Relaxed structures from a DFT study of CCN adsorbed on Al/Ir-terminated IrAl(110)

They can include metastable forms and reference structures, such as a clean host or a free molecule. Learned potentials proposed many of the starting structures, and made any amorphous part.

A slab (Al32C2Ir32N), relaxed in rev-vdW-DF2 with the first 32 atoms held:
67
Lattice="10.4141 0 0 -3.4714 9.8185 0 0 0 22.5" pbc="T T F"
Ir 0.868 1.227 6
Al 3.471 1.227 6
Ir 6.075 1.227 6
Al 8.678 1.227 6
Al 0 3.682 6
Ir 2.603 3.682 6
Al 5.207 3.682 6
Ir 7.81 3.682 6
Ir -0.868 6.136 6
Al 1.736 6.136 6
Ir 4.339 6.136 6
Al 6.943 6.136 6
Al -1.736 8.591 6
Ir 0.868 8.591 6
Al 3.471 8.591 6
Ir 6.075 8.591 6
Al 0 0 8.126
Ir 2.603 0 8.126
Al 5.207 0 8.126
Ir 7.81 0 8.126
Ir -0.868 2.455 8.126
Al 1.736 2.455 8.126
Ir 4.339 2.455 8.126
Al 6.943 2.455 8.126
Al -1.736 4.909 8.126
Ir 0.868 4.909 8.126
Al 3.471 4.909 8.126
Ir 6.075 4.909 8.126
Ir -2.603 7.364 8.126
Al 0 7.364 8.126
Ir 2.603 7.364 8.126
Al 5.207 7.364 8.126
Ir 0.878 1.223 10.197
Ir 6.068 1.219 10.207
Ir 2.629 3.684 10.238
Ir 7.816 3.691 10.207
Ir -0.874 6.142 10.196
Ir 4.346 6.112 10.238
Ir 0.861 8.595 10.196
Ir 6.082 8.584 10.197
Al 3.472 1.229 10.251
Al 8.684 1.224 10.272
Al 0.006 3.681 10.251
Al 5.219 3.674 10.281
Al 1.728 6.142 10.278
Al 6.941 6.136 10.251
Al -1.733 8.589 10.282
Al 3.475 8.585 10.251
Ir 2.645 0.032 12.271
Ir -0.818 2.444 12.266
Ir 6.145 4.801 12.35
Ir 0.82 4.891 12.266
Ir 7.794 7.314 12.271
Ir 2.604 7.415 12.266
Ir 4.365 9.775 12.266
Ir 4.464 2.425 12.35
Al 7.063 2.37 12.521
Al 1.771 2.466 12.507
Al 5.208 7.327 12.507
Al 0 7.364 12.497
Al -3.445 9.8 12.501
Al 5.239 0.007 12.586
Al 8.682 4.876 12.586
Al 3.298 5.032 12.611
C 4.67 4.061 13.647
C 4.944 3.868 14.998
N 5.169 3.709 16.141

A slab (Al32C2Ir32N), relaxed in rev-vdW-DF2 with the first 32 atoms held:
67
Lattice="10.4141 0 0 -3.4714 9.8185 0 0 0 22.5" pbc="T T F"
Ir 0.868 1.227 6
Al 3.471 1.227 6
Ir 6.075 1.227 6
Al 8.678 1.227 6
Al 0 3.682 6
Ir 2.603 3.682 6
Al 5.207 3.682 6
Ir 7.81 3.682 6
Ir -0.868 6.136 6
Al 1.736 6.136 6
Ir 4.339 6.136 6
Al 6.943 6.136 6
Al -1.736 8.591 6
Ir 0.868 8.591 6
Al 3.471 8.591 6
Ir 6.075 8.591 6
Al 0 0 8.126
Ir 2.603 0 8.126
Al 5.207 0 8.126
Ir 7.81 0 8.126
Ir -0.868 2.455 8.126
Al 1.736 2.455 8.126
Ir 4.339 2.455 8.126
Al 6.943 2.455 8.126
Al -1.736 4.909 8.126
Ir 0.868 4.909 8.126
Al 3.471 4.909 8.126
Ir 6.075 4.909 8.126
Ir -2.603 7.364 8.126
Al 0 7.364 8.126
Ir 2.603 7.364 8.126
Al 5.207 7.364 8.126
Ir 0.862 1.233 10.196
Ir 6.081 1.202 10.238
Ir 2.596 3.685 10.196
Ir 7.818 3.674 10.197
Ir -0.858 6.132 10.197
Ir 4.332 6.128 10.207
Ir 0.893 8.594 10.238
Ir 6.08 8.601 10.207
Al 3.464 1.233 10.278
Al 8.677 1.226 10.251
Al 0.003 3.68 10.282
Al 5.21 3.676 10.251
Al 1.736 6.138 10.251
Al 6.948 6.133 10.272
Al -1.729 8.59 10.251
Al 3.483 8.583 10.281
Ir 9.53 2.405 12.27
Ir 4.34 2.506 12.266
Ir 0.909 4.941 12.271
Ir 6.101 4.866 12.266
Ir -2.554 7.353 12.266
Ir -0.916 9.8 12.266
Ir 2.729 7.334 12.35
Ir 4.409 9.71 12.35
Al 6.944 2.417 12.507
Al 1.736 2.454 12.497
Al -1.709 4.89 12.501
Al 5.327 7.279 12.52
Al 0.035 7.375 12.507
Al 5.033 0.123 12.611
Al 3.504 4.916 12.586
Al 6.947 9.786 12.586
C 2.934 8.971 13.647
C 3.208 8.777 14.998
N 3.434 8.617 16.14

A slab (Al32C2Ir32N), relaxed in rev-vdW-DF2 with the first 32 atoms held:
67
Lattice="10.4141 0 0 -3.4714 9.8185 0 0 0 22.5" pbc="T T F"
Ir 0.868 1.227 6
Al 3.471 1.227 6
Ir 6.075 1.227 6
Al 8.678 1.227 6
Al 0 3.682 6
Ir 2.603 3.682 6
Al 5.207 3.682 6
Ir 7.81 3.682 6
Ir -0.868 6.136 6
Al 1.736 6.136 6
Ir 4.339 6.136 6
Al 6.943 6.136 6
Al -1.736 8.591 6
Ir 0.868 8.591 6
Al 3.471 8.591 6
Ir 6.075 8.591 6
Al 0 0 8.126
Ir 2.603 0 8.126
Al 5.207 0 8.126
Ir 7.81 0 8.126
Ir -0.868 2.455 8.126
Al 1.736 2.455 8.126
Ir 4.339 2.455 8.126
Al 6.943 2.455 8.126
Al -1.736 4.909 8.126
Ir 0.868 4.909 8.126
Al 3.471 4.909 8.126
Ir 6.075 4.909 8.126
Ir -2.603 7.364 8.126
Al 0 7.364 8.126
Ir 2.603 7.364 8.126
Al 5.207 7.364 8.126
Ir 0.868 1.227 10.171
Ir 6.075 1.227 10.202
Ir 2.61 3.691 10.199
Ir 7.849 3.655 10.229
Ir -0.868 6.136 10.202
Ir 4.339 6.136 10.206
Ir 0.829 8.618 10.228
Ir 6.069 8.582 10.199
Al 3.466 1.241 10.291
Al 8.684 1.214 10.291
Al 0.015 3.681 10.291
Al 5.226 3.69 10.256
Al 6.941 6.116 10.256
Al 1.737 6.157 10.256
Al -1.75 8.592 10.291
Al 3.453 8.583 10.256
Ir 2.51 0.066 12.301
Ir -0.775 2.389 12.301
Ir 4.397 2.495 12.266
Ir 6.104 4.889 12.273
Ir 0.887 4.977 12.266
Ir 7.792 7.295 12.266
Ir 2.575 7.384 12.273
Ir 4.281 9.778 12.266
Al 5.145 0.01 12.516
Al 7.005 2.445 12.516
Al 1.894 2.678 12.537
Al -1.706 4.854 12.516
Al -0.03 7.419 12.516
Al 6.785 9.595 12.537
Al 3.511 4.965 12.55
Al 5.168 7.308 12.55
C 0.868 1.227 13.452
C 0.87 1.227 14.859
N 0.873 1.228 16.032

A slab (Al32C2Ir32N), relaxed in rev-vdW-DF2 with the first 32 atoms held:
67
Lattice="10.4141 0 0 -3.4714 9.8185 0 0 0 22.5" pbc="T T F"
Ir 0.868 1.227 6
Al 3.471 1.227 6
Ir 6.075 1.227 6
Al 8.678 1.227 6
Al 0 3.682 6
Ir 2.603 3.682 6
Al 5.207 3.682 6
Ir 7.81 3.682 6
Ir -0.868 6.136 6
Al 1.736 6.136 6
Ir 4.339 6.136 6
Al 6.943 6.136 6
Al -1.736 8.591 6
Ir 0.868 8.591 6
Al 3.471 8.591 6
Ir 6.075 8.591 6
Al 0 0 8.126
Ir 2.603 0 8.126
Al 5.207 0 8.126
Ir 7.81 0 8.126
Ir -0.868 2.455 8.126
Al 1.736 2.455 8.126
Ir 4.339 2.455 8.126
Al 6.943 2.455 8.126
Al -1.736 4.909 8.126
Ir 0.868 4.909 8.126
Al 3.471 4.909 8.126
Ir 6.075 4.909 8.126
Ir -2.603 7.364 8.126
Al 0 7.364 8.126
Ir 2.603 7.364 8.126
Al 5.207 7.364 8.126
Ir 0.858 1.232 10.197
Ir 6.082 1.235 10.207
Ir 2.596 3.689 10.197
Ir 7.818 3.678 10.196
Ir -0.862 6.131 10.196
Ir 4.333 6.161 10.238
Ir 0.862 8.582 10.207
Ir 6.049 8.589 10.238
Al 3.466 1.231 10.272
Al 8.678 1.225 10.251
Al -0.003 3.684 10.282
Al 5.204 3.688 10.251
Al 1.737 6.137 10.251
Al 6.95 6.131 10.278
Al -1.742 8.592 10.251
Al 3.46 8.599 10.281
Ir 2.554 0.01 12.266
Ir 9.505 2.422 12.271
Ir 4.313 2.498 12.266
Ir 6.074 4.858 12.266
Ir 0.884 4.959 12.27
Ir -2.556 7.382 12.266
Ir 2.533 7.471 12.349
Ir 7.685 0.029 12.351
Al 5.087 0.084 12.52
Al 1.709 2.473 12.502
Al -1.736 4.909 12.497
Al 3.471 4.946 12.507
Al 6.907 9.807 12.507
Al 6.91 2.447 12.586
Al 5.38 7.24 12.611
Al -0.005 7.396 12.586
C 4.006 8.21 13.647
C 3.729 8.398 14.998
N 3.5 8.55 16.14

A slab (Al32C2Ir32N), relaxed in rev-vdW-DF2 with the first 32 atoms held:
67
Lattice="10.4141 0 0 -3.4714 9.8185 0 0 0 22.5" pbc="T T F"
Ir 0.868 1.227 6
Al 3.471 1.227 6
Ir 6.075 1.227 6
Al 8.678 1.227 6
Al 0 3.682 6
Ir 2.603 3.682 6
Al 5.207 3.682 6
Ir 7.81 3.682 6
Ir -0.868 6.136 6
Al 1.736 6.136 6
Ir 4.339 6.136 6
Al 6.943 6.136 6
Al -1.736 8.591 6
Ir 0.868 8.591 6
Al 3.471 8.591 6
Ir 6.075 8.591 6
Al 0 0 8.126
Ir 2.603 0 8.126
Al 5.207 0 8.126
Ir 7.81 0 8.126
Ir -0.868 2.455 8.126
Al 1.736 2.455 8.126
Ir 4.339 2.455 8.126
Al 6.943 2.455 8.126
Al -1.736 4.909 8.126
Ir 0.868 4.909 8.126
Al 3.471 4.909 8.126
Ir 6.075 4.909 8.126
Ir -2.603 7.364 8.126
Al 0 7.364 8.126
Ir 2.603 7.364 8.126
Al 5.207 7.364 8.126
Ir 0.855 1.227 10.191
Al 3.478 1.241 10.224
Ir 6.088 1.215 10.2
Ir 2.593 3.669 10.195
Ir 7.819 3.685 10.2
Ir -0.861 6.137 10.25
Ir 4.324 6.16 10.225
Ir 0.895 8.595 10.183
Ir 6.089 8.573 10.226
Al 8.678 1.217 10.259
Al -0.004 3.681 10.296
Al 5.205 3.671 10.263
Al 1.744 6.124 10.266
Al 6.95 6.136 10.278
Al -1.764 8.606 10.283
Al 3.472 8.576 10.316
Ir 2.64 0.118 12.242
Ir 7.828 0.001 12.29
Ir 4.35 2.404 12.27
Ir 9.526 2.416 12.283
Ir 1.023 4.838 12.312
Ir 6.079 4.879 12.252
Ir 7.75 7.35 12.334
Al -0.087 7.604 12.254
Ir 2.577 7.2 12.404
Al 6.926 2.436 12.542
Al 3.566 4.804 12.521
Al 5.168 7.353 12.533
Al -3.436 9.803 12.525
Al 1.787 9.799 12.531
Al 1.723 2.456 12.579
Al 8.633 4.767 12.646
C 1.019 6.57 13.667
N -1.536 6.182 13.945
C -0.241 6.288 13.924
